Relaxed structures from a DFT study of one added water molecule (whole or as two hydroxyls) in amorphous In-Ga oxide (In:Ga = 1:1)

They can include metastable forms and reference structures, such as a clean host or a free molecule. Learned potentials proposed many of the starting structures, and made any amorphous part.

A periodic cell (Ga36H2In36O109), relaxed in r2SCAN:
183
Lattice="13.1988 0 0 0 13.1988 0 0 0 13.1988" pbc="T T T"
O 2.415 0.569 0.04
In 12.349 9.694 0.145
Ga 7.314 12.228 0.078
In 4.79 10.02 0.213
In 7.067 7.6 0.257
Ga 10.326 12.995 0.371
Ga 5.181 4.892 0.505
O 9.088 6.933 0.529
Ga 5.945 1.616 0.587
O 0.946 3.779 0.604
O 2.107 6.258 0.725
O 2.995 8.983 0.711
O 11.643 11.744 0.772
H 2.763 0.413 0.931
O 10.981 3.342 1.092
O 1.288 11.668 1.053
In 12.487 4.896 1.221
O 12.916 1.109 1.255
In 8.9 2.896 1.348
O 6.535 9.279 1.37
O 6.009 6.129 1.582
O 3.885 11.258 1.566
O 9.633 0.909 1.677
O 4.616 0.996 1.7
O 3.88 4.163 1.75
O 0.505 9.231 1.73
Ga 13.023 12.526 1.682
O 10.728 9.243 1.839
O 11.967 6.763 1.896
Ga 10.226 7.472 1.851
Ga 2.233 10.241 1.873
O 6.951 12.312 1.882
O 7.083 2.115 2.072
Ga 11.862 2.211 2.273
Ga 3.937 2.453 2.576
In 2.785 5.895 2.642
O 8.334 4.232 2.907
Ga 13.089 7.929 2.873
In 5.099 12.212 2.89
O 12.859 3.667 3.02
Ga 6.841 9.365 3.148
In 8.224 0.253 3.211
O 2.326 1.839 3.256
Ga 5.853 6.335 3.435
O 9.718 6.925 3.537
O 12.796 12.232 3.456
O 1.047 6.695 3.562
O 4.177 7.095 3.596
In 10.616 10.275 3.634
Ga 6.87 3.172 3.684
O 2.338 10.1 3.727
O 11.304 1.559 3.838
Ga 1.213 3.204 3.828
O 9.842 12.22 3.831
O 6.936 7.697 3.941
O 5.435 10.229 3.926
O 5.065 2.629 4.022
Ga 9.341 5.207 4.051
O 8.492 9.792 4.111
O 2.466 4.498 4.239
O 12.412 8.998 4.248
O 4.207 13.036 4.525
Ga 11.392 12.994 4.511
O 7.949 1.906 4.588
O 6.146 4.865 4.553
In 0.589 10.786 4.637
In 3.929 8.957 4.715
O 6.904 12.49 4.67
O 10.553 4.271 5.04
In 2.48 0.796 5.17
In 8.67 7.874 5.204
O 0.777 2.287 5.422
In 4.22 3.791 5.532
O 11.639 11.077 5.509
In 11.886 2.652 5.567
In 1.367 6.191 5.582
O 8.482 5.849 5.681
In 7.745 10.923 5.78
O 1.369 12.423 5.816
O 2.538 7.945 5.855
Ga 5.482 12.944 5.872
O 11.518 0.552 6.17
O 0.003 4.648 6.337
Ga 7.678 1.873 6.421
Ga 6.876 5.236 6.491
O 10.211 8.428 6.459
In 12.132 9.022 6.483
O 3.2 2.186 6.621
O 5.95 1.324 6.703
Ga 9.723 4.386 6.704
O 2.897 5.061 6.732
O 5.498 6.72 6.682
O 4.88 9.479 6.656
O 0.796 10.028 6.65
O 8.067 3.614 6.783
O 7.639 8.938 6.848
O 5.5 4.137 7.127
O 0.183 7.367 7.083
O 3.97 12.573 7.141
O 6.393 11.713 7.232
In 1.518 3.375 7.286
O 9.181 11.401 7.263
O 10.954 3.093 7.409
Ga 1.684 11.594 7.406
In 11.21 12.13 7.405
Ga 6.018 8.284 7.506
Ga 1.887 8.676 7.455
O 8.674 1.003 7.702
Ga 4.042 6.125 7.725
Ga 4.67 10.941 7.798
O 10.281 5.633 7.933
In 12.354 5.705 8.006
O 2.858 10.338 8.131
In 9.393 9.401 8.187
In 4.462 1.188 8.258
O 11.506 10.178 8.306
O 7.321 5.542 8.412
Ga 10.161 1.85 8.47
O 2.922 7.422 8.457
In 7.814 12.444 8.697
O 0.644 12.151 8.82
O 11.264 0.433 8.943
Ga 5.906 4.224 8.947
O 0.981 4.803 8.876
O 1.121 2.16 9.008
Ga 8.906 6.138 9.067
O 4.525 2.926 9.322
O 5.879 8.088 9.336
O 4.603 5.517 9.406
O 1.057 9.026 9.381
O 9.346 7.843 9.545
O 3.212 0.211 9.69
O 6.218 0.4 9.673
Ga 1.378 0.46 9.703
O 8.211 10.511 9.694
O 4.934 10.71 9.679
In 1.426 6.888 9.793
O 12.452 6.741 9.874
In 12.781 10.47 9.993
O 9.65 2.559 10.102
Ga 0.927 3.598 10.297
In 2.864 9.809 10.262
O 6.817 3.5 10.45
O 8.848 13.06 10.438
Ga 10.696 0.066 10.65
In 6.567 9.565 10.633
In 7.786 1.611 10.832
O 9.117 5.528 10.827
O 11.163 11.509 10.849
In 4.83 6.84 10.949
In 4.778 12.534 10.886
O 2.84 7.835 11.235
O 12.718 2.946 11.304
In 4.402 3.05 11.337
O 0.726 0.175 11.408
O 1.106 5.448 11.391
In 9.473 10.462 11.475
O 2.28 3.089 11.576
Ga 7.702 4.633 11.629
Ga 12.658 6.371 11.661
In 9.695 7.37 11.692
In 10.741 3.288 11.82
O 3.231 11.233 11.775
O 8.114 8.839 11.947
O 10.966 8.995 11.908
O 0.566 10.527 11.852
O 5.42 8.467 12.136
O 10.801 0.998 12.232
O 4.609 1.068 12.161
O 3.976 5.112 12.243
O 6.519 5.929 12.165
O 6.107 11.302 12.205
Ga 1.625 12.019 12.415
O 11.437 5.363 12.521
O 0.172 7.825 12.535
H 3.698 0.9 12.608
O 8.716 3.391 12.553
O 7.242 0.812 12.741
In 0.746 1.888 12.747
Ga 2.171 4.738 12.772
O 5.797 3.304 13.012
Ga 1.956 7.846 12.964
O 9.047 11.725 13.076

A periodic cell (Ga36H2In36O109), relaxed in HSE06:
183
Lattice="13.1988 0 0 0 13.1988 0 0 0 13.1988" pbc="T T T"
O 2.402 0.575 0.036
In 12.348 9.694 0.138
Ga 7.287 12.243 0.071
In 4.808 9.996 0.234
In 7.065 7.584 0.262
Ga 10.301 12.984 0.38
Ga 5.164 4.885 0.509
O 9.082 6.949 0.54
Ga 5.934 1.636 0.593
O 0.934 3.793 0.581
O 2.129 6.268 0.73
O 2.99 8.999 0.688
O 11.622 11.743 0.783
H 2.758 0.433 0.922
O 1.28 11.665 1.035
O 10.994 3.322 1.106
O 12.927 1.102 1.24
In 12.475 4.89 1.207
In 8.912 2.89 1.369
O 6.536 9.253 1.38
O 3.885 11.249 1.548
O 6.011 6.112 1.583
O 9.57 0.891 1.667
O 4.596 1.024 1.698
O 0.496 9.227 1.716
Ga 13.017 12.519 1.669
O 3.87 4.173 1.764
O 11.969 6.746 1.909
Ga 10.229 7.462 1.864
O 10.729 9.227 1.87
Ga 2.224 10.242 1.855
O 6.915 12.339 1.877
O 7.062 2.168 2.053
Ga 11.922 2.224 2.276
Ga 3.932 2.469 2.599
In 2.784 5.903 2.651
O 8.377 4.204 2.941
Ga 13.089 7.931 2.87
In 5.07 12.209 2.876
O 12.896 3.676 3.007
In 8.213 0.221 3.216
Ga 6.835 9.355 3.16
O 2.331 1.866 3.314
Ga 5.86 6.333 3.435
O 12.817 12.229 3.447
O 9.723 6.91 3.548
O 1.065 6.72 3.571
O 4.186 7.098 3.589
In 10.603 10.261 3.641
Ga 6.876 3.175 3.686
O 2.332 10.1 3.708
O 11.333 1.545 3.815
O 9.856 12.208 3.784
Ga 1.215 3.229 3.881
O 6.945 7.691 3.946
O 5.411 10.218 3.898
O 5.062 2.667 4.034
Ga 9.367 5.195 4.079
O 8.481 9.786 4.13
O 12.424 9.008 4.244
O 2.473 4.523 4.257
Ga 11.396 12.974 4.477
O 4.23 13.056 4.514
O 7.923 1.869 4.576
O 6.175 4.875 4.556
In 0.597 10.789 4.624
In 3.919 8.959 4.703
O 6.921 12.451 4.688
O 10.582 4.256 5.061
In 2.505 0.801 5.188
In 8.677 7.864 5.208
O 0.751 2.314 5.46
O 11.62 11.073 5.487
In 11.86 2.595 5.575
In 4.23 3.798 5.557
In 1.386 6.211 5.586
O 8.509 5.85 5.699
In 7.73 10.891 5.806
O 1.399 12.422 5.801
O 2.544 7.958 5.857
Ga 5.499 12.941 5.866
O 11.494 0.52 6.142
Ga 7.685 1.866 6.414
O 0.041 4.709 6.355
Ga 6.897 5.226 6.494
O 10.21 8.443 6.458
In 12.126 9.041 6.466
O 3.192 2.2 6.623
O 4.9 9.482 6.642
O 0.788 10.041 6.632
O 5.961 1.315 6.704
O 8.094 3.604 6.749
Ga 9.75 4.371 6.721
O 2.917 5.064 6.745
O 5.508 6.708 6.712
O 7.646 8.922 6.856
O 5.531 4.122 7.131
O 0.185 7.412 7.08
O 3.998 12.584 7.124
O 6.399 11.703 7.244
In 1.512 3.401 7.293
O 9.163 11.382 7.274
O 10.948 3.049 7.408
Ga 1.669 11.589 7.394
In 11.164 12.122 7.381
Ga 6.018 8.284 7.508
Ga 1.868 8.68 7.451
O 8.664 0.991 7.703
Ga 4.044 6.132 7.745
Ga 4.669 10.944 7.783
O 10.318 5.603 7.957
In 12.383 5.75 8.006
O 2.858 10.342 8.099
In 9.399 9.397 8.195
In 4.481 1.197 8.251
O 11.512 10.196 8.288
O 7.357 5.523 8.406
Ga 10.146 1.831 8.487
O 2.901 7.418 8.454
In 7.803 12.432 8.703
O 0.666 12.163 8.819
O 11.232 0.398 8.936
O 0.973 4.811 8.889
O 1.123 2.176 9.004
Ga 5.929 4.229 8.954
Ga 8.933 6.133 9.069
O 4.571 2.918 9.338
O 5.869 8.099 9.339
O 4.63 5.524 9.412
O 1.07 9.058 9.385
O 9.366 7.84 9.539
O 3.224 0.229 9.658
O 6.21 0.383 9.675
Ga 1.396 0.478 9.692
O 8.206 10.501 9.709
O 4.922 10.705 9.67
In 1.43 6.913 9.81
O 12.478 6.762 9.876
In 12.79 10.511 9.969
O 9.649 2.537 10.121
In 2.887 9.807 10.23
Ga 0.914 3.603 10.297
O 6.859 3.501 10.445
O 8.823 13.067 10.426
Ga 10.666 0.037 10.647
In 6.556 9.565 10.634
In 7.761 1.6 10.821
O 9.113 5.549 10.836
O 11.128 11.478 10.824
In 4.755 12.532 10.876
In 4.839 6.834 10.961
O 2.852 7.846 11.224
O 12.716 2.945 11.315
In 4.375 3.04 11.336
O 0.746 0.195 11.393
O 1.111 5.467 11.389
In 9.46 10.441 11.494
O 2.272 3.105 11.569
Ga 7.717 4.63 11.638
Ga 12.659 6.375 11.661
In 9.668 7.373 11.703
O 3.188 11.245 11.719
In 10.742 3.25 11.834
O 8.094 8.827 11.94
O 0.501 10.56 11.851
O 10.928 8.979 11.968
O 4.583 1.06 12.145
O 5.422 8.462 12.14
O 10.786 0.967 12.227
O 3.97 5.118 12.245
O 6.526 5.924 12.168
O 6.076 11.301 12.214
Ga 1.606 12.02 12.396
O 11.454 5.35 12.516
O 0.183 7.829 12.526
H 3.686 0.893 12.597
O 8.74 3.418 12.585
O 7.206 0.82 12.726
In 0.757 1.895 12.742
Ga 2.164 4.755 12.769
O 5.758 3.303 12.989
Ga 1.963 7.843 12.955
O 9.015 11.73 13.06

A periodic cell (Ga36H2In36O109), relaxed in r2SCAN:
183
Lattice="13.1988 0 0 0 13.1988 0 0 0 13.1988" pbc="T T T"
Ga 7.364 12.2 0.091
In 12.274 9.656 0.183
In 4.81 10.011 0.23
In 7.072 7.579 0.251
Ga 10.373 13.001 0.353
O 2.565 1.302 0.523
Ga 5.169 4.839 0.531
O 9.096 6.93 0.539
Ga 5.942 1.564 0.55
O 0.921 3.899 0.592
O 2.263 6.303 0.691
O 2.944 9.076 0.672
O 11.703 11.754 0.764
O 1.46 11.904 1.015
H 2.51 0.535 1.114
O 10.975 3.389 1.091
O 12.909 1.14 1.25
In 12.458 4.948 1.241
In 8.897 2.905 1.325
O 6.544 9.254 1.364
O 5.997 6.107 1.567
O 3.964 11.237 1.62
O 9.707 0.936 1.656
Ga 13.069 12.554 1.667
O 4.776 0.922 1.825
O 3.874 4.113 1.755
O 10.697 9.26 1.833
O 0.48 9.416 1.778
O 11.995 6.841 1.885
Ga 10.225 7.479 1.865
Ga 2.266 10.335 1.878
O 7.048 12.231 1.901
O 7.133 2.073 2.068
Ga 11.832 2.23 2.264
Ga 3.929 2.377 2.551
In 2.81 5.886 2.632
O 8.314 4.242 2.889
Ga 13.136 8.002 2.859
In 5.187 12.222 2.929
O 12.866 3.67 3.014
Ga 6.878 9.351 3.131
In 8.262 0.276 3.188
O 2.339 1.821 3.321
Ga 5.865 6.325 3.426
O 1.077 6.741 3.519
O 9.748 6.908 3.546
O 12.879 12.29 3.453
O 4.197 7.105 3.59
In 10.612 10.283 3.641
Ga 6.865 3.149 3.664
O 2.359 10.148 3.733
O 11.307 1.578 3.837
Ga 1.213 3.196 3.835
O 9.886 12.24 3.776
O 6.983 7.671 3.897
O 5.061 2.631 4.008
Ga 9.326 5.192 4.046
O 5.515 10.218 3.981
O 8.511 9.788 4.112
O 2.446 4.518 4.232
O 12.423 9.018 4.25
Ga 11.424 13.01 4.483
O 7.974 1.92 4.589
O 6.145 4.863 4.558
O 4.196 12.995 4.55
In 3.95 8.974 4.711
In 0.606 10.816 4.654
O 6.907 12.523 4.66
O 10.542 4.263 5.036
In 2.496 0.787 5.219
In 8.679 7.862 5.199
O 0.776 2.301 5.445
In 4.226 3.798 5.514
O 11.641 11.098 5.479
In 11.888 2.66 5.566
In 1.372 6.201 5.55
O 8.48 5.84 5.68
O 2.521 7.978 5.817
In 7.669 10.895 5.756
O 1.345 12.447 5.879
Ga 5.483 12.978 5.878
O 11.511 0.556 6.154
O 0.006 4.675 6.329
Ga 7.7 1.88 6.416
Ga 6.873 5.236 6.498
O 10.212 8.421 6.454
In 12.128 9.027 6.469
O 3.212 2.208 6.633
O 5.967 1.351 6.706
Ga 9.725 4.388 6.705
O 2.895 5.077 6.715
O 5.499 6.736 6.669
O 4.889 9.504 6.66
O 0.773 10.052 6.674
O 8.07 3.617 6.817
O 7.629 8.925 6.836
O 5.484 4.156 7.136
O 0.193 7.386 7.073
O 9.14 11.38 7.228
O 6.383 11.736 7.224
O 3.974 12.619 7.164
In 1.522 3.384 7.285
O 10.964 3.099 7.411
Ga 1.882 8.686 7.428
In 11.139 12.133 7.364
Ga 6.006 8.292 7.512
Ga 1.651 11.608 7.461
O 8.697 0.986 7.682
Ga 4.049 6.126 7.709
Ga 4.67 10.979 7.797
O 10.288 5.64 7.928
In 12.36 5.726 7.998
O 2.867 10.347 8.098
In 9.373 9.394 8.171
In 4.498 1.213 8.275
O 11.488 10.188 8.279
O 7.31 5.564 8.414
O 2.931 7.444 8.425
Ga 10.173 1.844 8.458
In 7.806 12.446 8.69
O 11.267 0.414 8.92
O 0.98 4.803 8.867
O 1.139 2.151 9.033
Ga 5.891 4.231 8.961
O 0.714 12.142 8.956
Ga 8.907 6.138 9.059
O 4.515 2.945 9.35
O 5.848 8.12 9.342
O 4.597 5.538 9.393
O 1.085 9.04 9.387
O 9.344 7.842 9.541
O 3.273 0.249 9.722
O 6.23 0.411 9.691
O 8.205 10.508 9.681
O 4.939 10.753 9.686
Ga 1.457 0.481 9.774
In 1.45 6.891 9.767
O 12.478 6.77 9.869
In 12.759 10.416 9.971
O 9.664 2.538 10.093
In 2.964 9.774 10.196
Ga 0.944 3.608 10.291
O 6.837 3.491 10.43
O 8.851 13.046 10.426
Ga 10.689 0.054 10.626
In 6.563 9.58 10.644
In 7.794 1.601 10.838
O 9.141 5.505 10.81
O 11.174 11.498 10.83
In 4.856 6.817 10.962
In 4.777 12.594 10.975
O 2.863 7.835 11.213
O 12.72 2.964 11.293
In 4.402 2.958 11.375
O 1.13 5.485 11.376
In 9.481 10.447 11.449
O 0.975 0.221 11.568
O 2.269 3.116 11.582
Ga 7.707 4.623 11.61
Ga 12.679 6.396 11.66
In 9.694 7.343 11.693
In 10.741 3.318 11.79
O 3.208 11.201 11.753
O 8.12 8.834 11.942
O 10.97 8.968 11.883
O 0.46 10.45 11.88
O 6.562 5.952 12.124
O 5.416 8.466 12.141
O 10.851 0.989 12.201
O 4.022 5.067 12.228
O 6.12 11.299 12.223
O 4.586 1.061 12.285
Ga 1.554 11.831 12.34
O 8.732 3.385 12.528
O 11.431 5.401 12.503
O 0.18 7.804 12.624
O 7.296 0.783 12.751
In 0.721 1.988 12.787
Ga 2.201 4.774 12.754
Ga 1.988 7.868 12.933
O 5.861 3.292 13.031
H 3.393 1.115 13.095
O 9.104 11.715 13.06

A periodic cell (Ga36H2In36O109), relaxed in HSE06:
183
Lattice="13.1988 0 0 0 13.1988 0 0 0 13.1988" pbc="T T T"
Ga 7.337 12.215 0.079
In 12.273 9.653 0.177
In 7.069 7.566 0.255
In 4.829 9.989 0.252
Ga 10.344 12.989 0.357
O 2.557 1.287 0.518
Ga 5.155 4.835 0.536
O 9.093 6.951 0.544
Ga 5.93 1.579 0.553
O 0.912 3.903 0.57
O 2.259 6.309 0.703
O 2.946 9.085 0.651
O 11.68 11.751 0.764
O 1.441 11.891 0.993
H 2.493 0.521 1.102
O 10.993 3.365 1.109
O 12.921 1.131 1.234
In 12.452 4.941 1.222
In 8.914 2.894 1.347
O 6.545 9.229 1.375
O 9.641 0.908 1.646
O 6.003 6.092 1.572
O 3.954 11.238 1.596
Ga 13.055 12.544 1.65
O 4.764 0.949 1.832
O 3.869 4.124 1.772
O 0.478 9.395 1.756
O 11.996 6.819 1.898
Ga 10.23 7.47 1.873
O 10.709 9.246 1.858
Ga 2.257 10.332 1.858
O 7.007 12.255 1.889
O 7.116 2.115 2.053
Ga 11.904 2.248 2.272
Ga 3.931 2.396 2.581
In 2.807 5.896 2.642
O 8.358 4.213 2.923
Ga 13.133 8 2.858
In 5.153 12.224 2.912
O 12.908 3.682 3.003
Ga 6.865 9.344 3.145
In 8.241 0.249 3.186
O 2.346 1.849 3.369
Ga 5.871 6.324 3.43
O 12.873 12.271 3.435
O 1.093 6.764 3.534
O 9.746 6.899 3.551
O 4.203 7.106 3.585
In 10.602 10.274 3.643
Ga 6.875 3.151 3.667
O 2.346 10.147 3.712
O 9.883 12.227 3.748
O 11.339 1.563 3.814
Ga 1.221 3.223 3.887
O 6.983 7.671 3.91
O 5.472 10.207 3.938
O 5.063 2.667 4.026
Ga 9.352 5.185 4.072
O 8.499 9.784 4.125
O 12.432 9.03 4.243
O 2.458 4.542 4.253
O 4.215 13.012 4.546
Ga 11.418 12.99 4.453
O 7.949 1.882 4.579
O 6.172 4.872 4.562
In 0.61 10.822 4.641
In 3.936 8.976 4.7
O 6.914 12.482 4.669
O 10.573 4.252 5.053
In 2.522 0.796 5.236
In 8.683 7.857 5.202
O 0.752 2.329 5.48
In 4.24 3.807 5.543
O 11.625 11.093 5.463
In 11.863 2.605 5.574
In 1.394 6.221 5.559
O 8.507 5.844 5.696
O 2.53 7.989 5.826
In 7.682 10.883 5.777
O 1.373 12.45 5.86
Ga 5.5 12.967 5.875
O 11.489 0.527 6.126
O 0.047 4.734 6.347
Ga 7.704 1.874 6.411
O 10.212 8.442 6.447
Ga 6.896 5.228 6.502
In 12.124 9.046 6.451
O 3.205 2.223 6.639
O 4.902 9.507 6.648
O 5.977 1.336 6.709
Ga 9.753 4.377 6.718
O 2.92 5.08 6.73
O 5.511 6.726 6.7
O 0.77 10.066 6.655
O 8.097 3.609 6.778
O 7.637 8.921 6.839
O 5.519 4.139 7.143
O 0.193 7.428 7.07
O 9.134 11.372 7.243
O 6.392 11.725 7.231
O 3.997 12.625 7.156
In 1.52 3.41 7.293
In 11.113 12.129 7.347
O 10.957 3.059 7.407
Ga 1.866 8.692 7.429
Ga 1.647 11.607 7.446
Ga 6.01 8.297 7.51
O 8.683 0.98 7.688
Ga 4.055 6.136 7.731
Ga 4.67 10.978 7.788
O 10.325 5.614 7.948
In 12.389 5.768 7.997
O 2.866 10.351 8.079
In 9.379 9.393 8.174
In 4.517 1.218 8.274
O 11.496 10.203 8.26
O 7.349 5.544 8.409
O 2.91 7.438 8.426
Ga 10.157 1.829 8.473
In 7.794 12.436 8.696
O 11.24 0.388 8.913
O 0.973 4.809 8.881
O 0.729 12.158 8.941
O 1.141 2.166 9.03
Ga 5.917 4.236 8.97
Ga 8.935 6.136 9.059
O 5.843 8.129 9.34
O 4.565 2.934 9.37
O 4.626 5.544 9.401
O 1.092 9.066 9.388
O 9.364 7.844 9.53
O 3.282 0.27 9.703
O 6.22 0.394 9.694
O 8.199 10.5 9.691
O 4.928 10.749 9.68
Ga 1.469 0.496 9.763
In 1.452 6.913 9.786
O 12.502 6.786 9.871
In 12.766 10.454 9.942
O 9.664 2.52 10.112
In 2.97 9.777 10.177
Ga 0.932 3.611 10.293
O 6.884 3.494 10.426
O 8.829 13.055 10.412
Ga 10.664 0.029 10.622
In 6.549 9.58 10.642
In 7.77 1.592 10.824
O 9.138 5.531 10.818
O 11.138 11.47 10.798
In 4.863 6.813 10.974
In 4.753 12.594 10.972
O 2.87 7.845 11.208
O 12.72 2.957 11.302
In 4.377 2.947 11.38
O 1.133 5.5 11.377
In 9.467 10.429 11.46
O 0.983 0.234 11.552
O 2.264 3.129 11.576
Ga 7.725 4.622 11.62
Ga 12.678 6.397 11.66
In 9.664 7.354 11.698
O 3.168 11.213 11.704
In 10.745 3.278 11.804
O 8.098 8.827 11.932
O 10.932 8.957 11.935
O 0.406 10.481 11.866
O 6.567 5.946 12.128
O 5.418 8.461 12.144
O 10.836 0.959 12.197
O 4.013 5.079 12.238
O 6.09 11.297 12.229
O 4.566 1.054 12.281
Ga 1.533 11.834 12.318
O 11.452 5.38 12.5
O 8.758 3.416 12.564
O 0.186 7.811 12.608
O 7.264 0.791 12.734
In 0.734 1.99 12.781
Ga 2.194 4.789 12.753
Ga 1.99 7.864 12.93
O 5.821 3.292 13.011
O 9.07 11.717 13.04
H 3.386 1.108 13.103
